Relaxed structures from a DFT study of the Ir-rich antiphase boundary on (1 1 1) with displacement vector 1/2[1 -1 1] in CsCl-type IrAl

They can include metastable forms and reference structures, such as a clean host or a free molecule. Learned potentials proposed many of the starting structures, and made any amorphous part.

The faulted cell (Al20Ir22), relaxed in r2SCAN:
42
Lattice="4.2336 0 0.0003 2.1168 3.6664 0.0002 0.0029 0.0002 36.7748" pbc="T T T"
Ir 0 0 0
Al 4.234 2.444 0.864
Ir 2.117 1.222 1.719
Al 0 0 2.597
Ir 4.234 2.444 3.43
Al 2.117 1.222 4.34
Ir 0 0 5.145
Al 4.234 2.444 6.047
Ir 2.117 1.222 6.851
Al 4.234 0 7.826
Ir 4.233 2.445 8.505
Ir 2.121 1.222 9.883
Al 0.004 0 10.562
Ir 4.237 2.445 11.536
Al 2.12 1.223 12.34
Ir 0.003 0.001 13.243
Al 4.237 2.445 14.047
Ir 2.12 1.223 14.958
Al 0.003 0 15.791
Ir 4.237 2.445 16.668
Al 2.12 1.222 17.524
Ir 0.003 0 18.387
Al 4.236 2.444 19.251
Ir 2.12 1.222 20.107
Al 0.003 0 20.984
Ir 4.236 2.444 21.817
Al 2.119 1.222 22.728
Ir 0.002 0 23.532
Al 4.236 2.444 24.435
Ir 2.119 1.222 25.238
Al 0.002 0 26.213
Ir 4.236 2.445 26.892
Ir 2.123 1.222 28.27
Al 0.006 0 28.949
Ir 4.239 2.445 29.924
Al 2.123 1.223 30.728
Ir 0.006 0.001 31.63
Al 4.239 2.445 32.434
Ir 2.123 1.223 33.345
Al 0.006 0.001 34.178
Ir 4.239 2.445 35.056
Al 2.123 1.223 35.911
